Relaxed structures: I-42d AgGaSe2(110) on Pbam Bi2Al4O9(100)

2 cells of AgGaSe2(110) on 2 of Bi2Al4O9(100), with [1-10] along [010]; the film is strained by +3.6% and −4.2% in the plane and −0.3% along its normal. The learned potential PET-MAD placed the film on the substrate, for up to three pairs of terminations. DFT then relaxed up to 6 Å on each side of the interface, with the rest of the substrate held and the rest of the film rigid, and the same atoms of each slab alone.

The interface (22 Ag, 40 Al, 20 Bi, 22 Ga, 90 O and 44 Se atoms), relaxed in r2SCAN+rVV10:
238
Lattice="0 8.1016 0 -11.3532 0 0 0 0 57.6" pbc="T T F"
Bi -11.352 1.064 7.164
Bi -5.675 1.064 7.164
O -5.676 7.503 8.377
O 0.001 7.503 8.377
O -9.983 1.789 8.488
O -7.049 1.779 8.492
O -4.306 1.789 8.488
O -1.372 1.779 8.492
O -8.516 7.452 8.578
O -2.84 7.452 8.578
Al -8.516 2.262 9.261
Al -2.839 2.262 9.261
Al -9.917 7.83 9.542
Al -7.113 7.832 9.538
Al -4.24 7.83 9.542
Al -1.436 7.832 9.538
O -8.516 3.84 9.882
O -2.839 3.84 9.882
O -5.678 0.478 10.614
O -0.001 0.478 10.614
O -8.52 0.953 10.582
O -2.843 0.953 10.582
O -9.905 6.399 10.683
O -7.126 6.402 10.684
O -4.228 6.399 10.683
O -1.449 6.402 10.684
Al -8.514 5.299 10.807
Al -2.838 5.299 10.807
Bi -5.677 2.693 10.933
Bi 0 2.693 10.933
Bi -5.677 6.749 12.208
Bi -0.001 6.749 12.208
Al -8.516 1.318 12.353
Al -2.839 1.318 12.353
O -5.676 4.592 12.395
O 0 4.592 12.395
O -9.947 2.356 12.531
O -7.085 2.356 12.529
O -4.27 2.356 12.531
O -1.408 2.356 12.529
O -8.515 4.758 12.476
O -2.839 4.758 12.476
O -8.515 0 13.496
O -2.838 0 13.496
Al -9.876 4.051 13.496
Al -7.154 4.051 13.496
Al -4.199 4.051 13.496
Al -1.477 4.051 13.496
O -9.932 5.721 14.47
O -7.098 5.721 14.47
O -4.256 5.721 14.47
O -1.421 5.721 14.47
O -8.515 3.345 14.554
O -2.838 3.345 14.554
O -5.677 3.496 14.598
O 0 3.496 14.598
Al -8.515 6.788 14.641
Al -2.838 6.788 14.641
Bi -5.677 1.337 14.781
Bi 0 1.337 14.781
Bi -5.677 5.388 16.06
Bi 0 5.388 16.06
Al -8.515 2.737 16.199
Al -2.838 2.737 16.199
O -5.677 7.547 16.243
O 0 7.547 16.243
O -8.515 7.396 16.287
O -2.838 7.396 16.287
O -9.932 1.67 16.37
O -7.098 1.67 16.37
O -4.256 1.67 16.37
O -1.421 1.67 16.37
Al -9.876 0 17.344
Al -7.154 0 17.344
Al -4.199 0 17.344
Al -1.477 0 17.344
O -8.515 4.051 17.344
O -2.838 4.051 17.344
O -9.932 6.432 18.318
O -7.098 6.432 18.318
O -4.256 6.432 18.318
O -1.421 6.432 18.318
O -5.677 0.554 18.446
O 0 0.554 18.446
O -8.515 0.706 18.402
O -2.838 0.706 18.402
Al -8.515 5.364 18.489
Al -2.838 5.364 18.489
Bi -5.677 2.713 18.629
Bi 0 2.713 18.629
Bi -5.677 6.764 19.907
Bi 0 6.764 19.907
Al -8.515 1.313 20.047
Al -2.838 1.313 20.047
O -5.677 4.605 20.09
O 0 4.605 20.09
O -8.515 4.757 20.134
O -2.838 4.757 20.134
O -9.932 2.381 20.218
O -7.098 2.381 20.218
O -4.256 2.381 20.218
O -1.421 2.381 20.218
O -8.515 0 21.192
O -2.838 0 21.192
Al -9.876 4.051 21.192
Al -7.154 4.051 21.192
Al -4.199 4.051 21.192
Al -1.477 4.051 21.192
O -8.522 3.343 22.232
O -2.839 3.328 22.21
O -9.938 5.742 22.165
O -7.083 5.74 22.156
O -4.266 5.742 22.167
O -1.406 5.735 22.166
O -5.673 3.513 22.312
O -0.001 3.51 22.303
Al -8.507 6.787 22.329
Al -2.837 6.778 22.314
Bi -11.337 1.347 22.479
Bi -5.679 1.338 22.528
Bi -11.337 5.372 23.754
Bi -5.679 5.416 23.764
Al -2.857 2.741 23.863
Al -8.533 2.763 23.895
O -1.463 1.634 23.99
O -9.945 1.682 24.048
O -7.135 1.678 24.034
O -11.338 7.614 24.017
O -5.687 7.626 24.042
O -4.231 1.642 24.064
O -8.484 7.191 24.082
O -2.821 7.186 24.075
O -2.914 4.202 24.794
O -8.557 4.219 24.858
Al -1.456 0.062 25.003
Al -9.982 0.189 25.187
Al -7.113 0.193 25.171
Al -4.312 0.189 25.237
Al -8.514 5.84 25.38
Al -2.898 5.782 25.388
O -1.389 6.411 25.958
O -9.991 6.508 25.988
O -8.562 0.782 26.062
O -2.768 0.782 26.08
O -7.069 6.476 26.079
O -4.284 6.536 26.064
O -0.166 0.542 26.431
O -5.718 0.607 26.378
Ga -1.642 1.435 27.396
Ag -8.402 2.305 27.53
Bi -0.083 6.608 27.577
Bi -5.779 7.006 27.668
Se -1.322 3.658 28.071
Se -7.641 4.24 28.901
Se -2.215 7.908 29.112
Se -8.144 8.022 29.08
Ag -3.381 4.162 29.455
Ga -8.87 6.011 29.906
Se -4.845 1.906 30.282
Ag -1.033 3.37 30.778
Se -10.559 1.529 30.935
Ga -6.366 3.571 30.899
Se -4.918 5.594 30.997
Se -10.949 5.689 30.977
Ag -6.213 7.929 31.031
Ga -0.767 7.85 31.067
Ag -4.019 1.657 32.721
Se -7.808 3.566 32.839
Se -2.26 7.75 32.944
Ga -9.294 1.669 32.958
Ag -9.251 5.733 32.975
Ga -3.542 5.71 32.996
Se -2.205 3.713 33.125
Se -7.791 7.865 33.124
Se -10.646 1.742 34.948
Se -4.969 5.793 34.948
Ag -6.467 3.661 35.079
Ga -0.735 3.663 35.083
Ga -6.411 7.713 35.083
Ag -0.79 7.712 35.079
Se -4.97 1.532 35.22
Se -10.646 5.583 35.22
Se -2.134 3.56 37.055
Se -7.811 7.611 37.055
Ag -9.307 1.643 37.194
Ga -3.572 1.636 37.193
Ga -9.248 5.687 37.193
Ag -3.631 5.694 37.194
Se -7.804 3.768 37.325
Se -2.128 7.819 37.325
Se -4.969 1.742 39.167
Se -10.646 5.793 39.167
Ga -6.411 3.663 39.301
Ag -0.79 3.661 39.298
Ag -6.467 7.712 39.298
Ga -0.735 7.713 39.301
Se -10.646 1.532 39.439
Se -4.97 5.583 39.439
Se -7.811 3.56 41.274
Se -2.134 7.611 41.274
Ga -9.248 1.636 41.412
Ag -3.631 1.643 41.413
Ag -9.307 5.694 41.413
Ga -3.572 5.687 41.412
Se -2.128 3.768 41.544
Se -7.804 7.819 41.544
Se -10.646 1.742 43.386
Se -4.969 5.793 43.386
Ag -6.467 3.661 43.516
Ga -0.735 3.663 43.52
Ga -6.411 7.713 43.52
Ag -0.79 7.712 43.516
Se -4.97 1.532 43.657
Se -10.646 5.583 43.657
Se -2.123 3.554 45.531
Se -7.799 7.604 45.531
Ga -3.572 1.625 45.621
Ag -9.295 1.655 45.619
Ga -9.249 5.676 45.621
Ag -3.619 5.706 45.619
Se -7.772 3.787 45.762
Se -2.095 7.838 45.762
Se -5.072 1.674 47.513
Se -10.748 5.725 47.513
Ga -6.328 3.721 47.73
Ga -0.652 7.772 47.73
Se -10.672 1.681 47.863
Se -4.996 5.732 47.863
Ag -1.147 3.708 48.017
Ag -6.823 7.759 48.017
Ga -8.751 1.509 49.271
Ag -3.191 1.771 49.257
Ga -3.074 5.56 49.271
Ag -8.867 5.822 49.257
Se -7.619 3.548 49.74
Se -1.942 7.599 49.74
Se -2.175 3.798 50.426
Se -7.852 7.849 50.426

The strained slab of I-42d AgGaSe2(110) alone (22 Ag, 22 Ga and 44 Se atoms), relaxed in r2SCAN+rVV10:
88
Lattice="0 8.1016 0 -11.3532 0 0 0 0 35.84" pbc="T T F"
Se -2.205 3.508 6.798
Se -7.88 7.56 6.799
Se -7.645 3.767 7.489
Se -1.969 7.816 7.489
Ag -8.838 1.484 7.989
Ga -3.099 1.758 7.969
Ag -3.162 5.533 7.989
Ga -8.775 5.811 7.969
Ag -1.139 3.587 9.167
Ag -6.816 7.639 9.168
Se -5.011 1.572 9.384
Se -10.688 5.623 9.384
Ga -6.347 3.59 9.496
Ga -0.67 7.641 9.496
Se -10.743 1.578 9.704
Se -5.067 5.629 9.705
Se -7.784 3.531 11.463
Se -2.107 7.582 11.463
Ga -9.253 1.636 11.611
Ag -3.599 1.631 11.618
Ag -9.277 5.681 11.618
Ga -3.576 5.687 11.612
Se -2.102 3.773 11.683
Se -7.78 7.824 11.684
Se -10.647 1.714 13.574
Se -4.971 5.765 13.574
Ag -6.469 3.633 13.704
Ga -0.736 3.635 13.708
Ga -6.413 7.685 13.708
Ag -0.792 7.684 13.704
Se -4.971 1.504 13.845
Se -10.648 5.555 13.845
Se -2.136 3.532 15.681
Se -7.812 7.583 15.681
Ag -9.309 1.615 15.82
Ga -3.573 1.608 15.819
Ga -9.25 5.659 15.819
Ag -3.632 5.666 15.82
Se -7.806 3.74 15.95
Se -2.129 7.791 15.95
Se -4.971 1.714 17.793
Se -10.647 5.765 17.793
Ga -6.413 3.635 17.927
Ag -0.792 3.633 17.923
Ag -6.469 7.684 17.923
Ga -0.736 7.685 17.927
Se -10.648 1.504 18.064
Se -4.971 5.555 18.064
Se -7.812 3.532 19.899
Se -2.136 7.583 19.899
Ga -9.25 1.608 20.037
Ag -3.632 1.615 20.039
Ag -9.309 5.666 20.039
Ga -3.573 5.659 20.037
Se -2.129 3.74 20.169
Se -7.806 7.791 20.169
Se -10.647 1.714 22.011
Se -4.971 5.765 22.011
Ag -6.469 3.633 22.142
Ga -0.736 3.635 22.146
Ga -6.413 7.685 22.146
Ag -0.792 7.684 22.142
Se -4.971 1.504 22.283
Se -10.648 5.555 22.283
Ag -9.297 1.627 24.245
Ga -3.574 1.597 24.247
Se -2.124 3.526 24.156
Ga -9.25 5.648 24.247
Ag -3.62 5.678 24.245
Se -7.801 7.577 24.156
Se -7.773 3.759 24.388
Se -2.097 7.81 24.388
Se -5.073 1.646 26.139
Se -10.75 5.697 26.139
Ga -6.33 3.693 26.355
Ga -0.653 7.744 26.355
Se -10.674 1.653 26.488
Se -4.997 5.704 26.488
Ag -1.148 3.68 26.643
Ag -6.825 7.731 26.643
Ga -8.752 1.481 27.896
Ag -3.192 1.743 27.883
Ga -3.076 5.532 27.896
Ag -8.869 5.794 27.883
Se -7.621 3.52 28.366
Se -1.944 7.571 28.366
Se -2.176 3.77 29.051
Se -7.853 7.821 29.051
